Relaxed surfaces of CaWO4 (I41/a)

Miller indices refer to the conventional cell with roughly a = 5.2 Å, c = 11.3 Å. A slab's termination, or an adsorbate's site, needn't be the most stable one. Unless it was free, the lattice is the bulk crystal's, which may come from another functional.

A (111) slab (12 Ca, 48 O and 12 W atoms), relaxed in r2SCAN with the first 34 atoms held:
72
Lattice="7.4146 0 0 -3.7073 11.9322 0 0 0 26.887" pbc="T T F"
Ca 2.78 0.484 11.241
W 6.488 0.484 11.241
O 5.024 1.512 11.235
O 3.106 5.402 11.309
O 3.17 8.319 11.509
O 0.537 1.309 11.854
O 0.601 4.227 12.054
O -1.317 8.117 12.129
W -2.78 9.145 12.122
Ca 0.927 9.145 12.122
O 2.455 11.034 12.329
O 4.96 3.985 12.796
Ca -0.927 5.874 13.003
W 2.78 5.874 13.003
O 1.317 6.902 12.996
O -0.601 10.792 13.071
O 3.17 1.777 13.271
O 4.244 6.7 13.616
O 4.308 9.617 13.816
O 6.098 1.575 13.891
Ca 0.927 2.603 13.884
W 4.634 2.603 13.884
O 2.455 4.492 14.091
O 1.253 9.375 14.558
O 1.317 0.36 14.758
O -0.601 4.25 14.833
W -0.927 11.264 14.765
Ca 2.78 11.264 14.765
O -0.537 7.167 15.033
O 4.244 0.158 15.378
O 4.308 3.075 15.578
W 0.927 7.993 15.646
Ca 4.634 7.993 15.646
O 2.39 6.965 15.652
O 0.793 11.576 7.673
O -0.822 6.406 7.859
O -0.894 9.434 8.163
O 2.219 9.19 8.398
W 0.681 10.168 8.644
Ca -3.083 10.031 8.712
O 1.329 5.13 9.319
O 4.685 7.869 9.346
W -1.092 7.065 9.411
Ca 2.502 7.1 9.573
O 3.132 11.817 9.62
O -0.471 2.965 9.734
O 0.423 7.907 10.042
O 2.468 2.68 10.262
O 0.471 10.767 10.342
W 0.993 3.74 10.353
Ca 4.741 3.681 10.485
O -1.418 5.667 10.501
O -2.414 10.478 10.986
O -1.293 9.93 15.901
O 1.418 2.81 16.386
Ca 2.674 4.796 16.402
W -0.993 4.737 16.534
O 3.236 9.642 16.545
O 4.946 5.796 16.625
O 6.992 0.57 16.845
O 0.471 5.512 17.153
Ca 4.913 1.377 17.314
O 0.575 8.592 17.267
O 2.73 0.607 17.541
W 1.092 1.412 17.476
O 6.085 3.347 17.568
W 3.027 10.241 18.243
Ca -0.624 10.378 18.175
O 1.488 11.219 18.489
O -2.814 10.975 18.724
O 0.822 2.071 19.028
O 2.914 8.833 19.214

A (213) slab (12 Ca, 48 O and 12 W atoms), relaxed in r2SCAN:
72
Lattice="6.7751 0 0 2.0286 11.5466 0 0 0 28.0479" pbc="T T F"
O 3.474 2.111 7.62
O 7.88 10.404 7.903
O 3.838 11.303 8.001
O 6.442 1.665 8.466
Ca 5.667 9.99 8.451
W 2.227 11.524 8.7
W 3.699 1.879 9.3
O 3.81 8.94 9.5
O 4.269 0.196 9.705
O 4.657 3.309 9.899
Ca 6.968 3.428 9.898
O 6.185 5.754 9.974
O 2.089 2.085 10.077
O 2.044 6.808 10.076
O 6.613 8.646 10.191
Ca 3.83 5.375 10.535
O 2.326 11.265 10.5
W 7.192 7.038 10.73
W 3.734 8.854 11.253
O 1.678 4.572 11.511
O 4.443 7.261 11.701
Ca 7.141 10.651 11.711
O 4.746 10.201 11.869
O 2.093 8.949 11.993
O 4.084 1.394 12.145
O 6.687 2.553 12.055
Ca 1.701 0.88 12.195
O 4.484 4.326 12.489
O 7.106 6.891 12.523
W 5.087 2.68 12.851
W 1.681 4.444 13.3
O 6.418 0.252 13.419
O 2.344 2.835 13.703
Ca 5.11 6.281 13.844
O 2.684 5.794 13.904
O 6.706 9.709 13.979
O 6.844 4.574 14.069
O 4.091 8.49 14.144
Ca 1.665 8.002 14.204
O 4.431 11.448 14.345
O 5.104 2.485 14.629
W 5.094 9.84 14.748
W 6.435 0.057 15.197
O 6.445 7.393 15.525
O 2.291 9.958 15.559
O 0.663 1.343 15.903
Ca 3.045 1.857 15.853
O 4.834 0.184 15.993
O 4.682 5.335 16.055
O 2.029 4.083 16.179
Ca 6.409 3.633 16.337
O 2.332 7.022 16.347
O 5.097 9.712 16.537
W 3.041 5.429 16.795
W 6.358 7.245 17.318
O 4.449 3.018 17.548
Ca 2.945 8.908 17.513
O 6.937 5.637 17.857
O 2.658 0.652 17.971
O 4.731 7.476 17.972
O 7.365 8.53 18.074
O 2.119 10.975 18.149
Ca 6.583 10.856 18.15
O 0.477 2.541 18.343
O 2.965 5.344 18.548
W 1.048 0.858 18.748
W 4.548 2.76 19.347
O 5.079 1.072 19.582
Ca 1.108 4.294 19.597
O 2.937 2.981 20.046
O 5.67 3.879 20.145
O 1.273 0.626 20.427

A (123) slab (12 Ca, 48 O and 12 W atoms), relaxed in r2SCAN with the first 30 atoms held:
72
Lattice="6.7751 0 0 -2.0286 11.5466 0 0 0 28.6941" pbc="T T F"
O 2.403 5.068 11.749
Ca 0.01 4.763 12.105
O 0.648 7.141 12.279
O 2.759 0.6 12.43
Ca 3.397 2.977 12.604
O 1.004 2.672 12.96
O 2.986 10.454 13.021
W 0.01 1.192 13.102
O 3.413 7.335 13.214
O 4.741 4.81 13.488
W 1.369 10.953 13.6
O 5.168 1.692 13.68
O 0.374 9.473 13.742
Ca 4.756 9.168 14.098
O 0.648 -0.001 14.272
O 0.731 5.005 14.422
Ca 1.369 7.382 14.596
O 2.986 3.312 15.014
O -1.024 7.077 14.952
W 4.756 5.597 15.094
O 3.413 0.193 15.206
O 2.712 9.215 15.48
W 1.369 3.811 15.592
O 0.374 2.331 15.734
O 3.139 6.096 15.673
Ca 4.756 2.026 16.091
O 5.394 4.404 16.264
O -1.298 9.409 16.415
Ca 1.369 0.24 16.589
O 3.722 11.482 16.945
O 1.983 3.53 7.601
O 4.994 3.249 8.449
Ca 5.473 5.559 8.886
O 0.356 1.53 9.132
W 2.161 4.062 9.218
O 3.257 5.484 9.163
O -0.237 7.622 9.442
O 4.49 0.526 9.627
W 5.51 2.037 9.62
O 0.519 4.607 9.763
Ca 2.16 0.532 10.191
O 2.781 2.71 10.285
O 2.735 7.834 10.518
O 0.92 9.852 10.807
Ca 3.264 10.113 10.754
W 0.003 8.31 11.046
O 5.05 6.118 11.121
O 5.501 2.861 11.23
O 0.009 0.347 11.518
W 3.374 6.569 11.589
O 5.19 8.939 11.588
O 0.935 7.611 17.106
W 2.751 9.981 17.105
O 1.37 4.656 17.176
O 2.652 2.142 17.464
W -0.653 8.24 17.648
O 1.075 10.432 17.573
Ca 2.861 6.437 17.94
O 5.205 6.698 17.887
O 3.391 8.716 18.176
O 5.373 2.293 18.409
Ca -0.781 4.471 18.503
O 0.86 0.396 18.931
W 2.644 2.966 19.074
O 3.664 4.478 19.067
O -0.413 8.928 19.252
W 5.993 0.941 19.476
O 2.868 11.066 19.532
O 1.023 3.474 19.562
Ca 0.652 10.991 19.808
O 3.16 1.755 20.245
O 6.171 1.474 21.093

A (111) slab (12 Ca, 48 O and 12 W atoms), relaxed in r2SCAN:
72
Lattice="7.4146 0 0 -3.7073 11.9322 0 0 0 28.099" pbc="T T F"
O 6.488 2.292 7.706
O 1.312 1.046 9.107
W 6.412 2.85 9.324
Ca 2.637 2.929 9.427
O 4.87 3.773 9.374
O 2.93 7.57 9.359
O 3.225 10.75 9.482
O 0.52 3.81 9.717
O -1.265 10.48 9.936
W -2.725 11.537 10.087
Ca 1.052 11.4 10.252
O 6.122 1.397 10.381
O 5.041 6.355 10.82
W 2.714 8.201 10.936
O 1.182 9.184 10.858
O 3.209 1.186 11.013
Ca -1.081 8.363 11.045
O 3.073 4.179 11.254
O 4.213 9.044 11.559
W 4.653 4.914 11.746
O 0.717 0.018 11.832
O 6.127 3.87 11.843
Ca 0.914 4.856 11.891
O 2.291 6.821 12.01
O 1.259 11.685 12.587
W 2.796 1.598 12.714
O 1.34 2.633 12.695
O -0.534 6.626 12.721
Ca 6.505 1.622 12.756
O -0.557 9.502 13.018
O 4.219 2.463 13.343
O 4.354 5.409 13.446
O 2.355 9.272 13.635
Ca -2.81 10.317 13.652
W 0.901 10.304 13.678
O 2.5 0.239 13.845
O 1.207 5.151 14.254
W -0.901 7.019 14.421
Ca 2.81 7.005 14.447
O -2.355 8.051 14.464
O 3.06 11.913 14.653
O -0.512 2.927 14.756
O 0.557 7.82 15.08
Ca 4.617 3.768 15.343
O 2.367 2.757 15.404
W 0.912 3.792 15.385
O 0.534 10.696 15.378
O -1.259 5.638 15.512
O -2.291 10.501 16.089
Ca 2.793 0.534 16.208
O 4.995 1.52 16.256
O 2.99 5.373 16.267
W 6.469 0.476 16.353
O 3.202 8.278 16.54
O 0.635 1.211 16.845
O 0.499 4.204 17.086
Ca 1.081 8.959 17.054
O -1.182 8.138 17.241
W -2.714 9.121 17.163
O 2.373 10.968 17.279
O 5 3.993 17.718
Ca -1.052 5.922 17.847
W 2.725 5.785 18.012
O 1.265 6.842 18.163
O 3.187 1.581 18.382
O 4.189 6.572 18.616
O 6.252 1.618 18.725
Ca 1.07 2.461 18.672
O -2.93 9.753 18.74
W 4.71 2.54 18.775
O 2.395 4.344 18.992
O 4.634 3.098 20.393
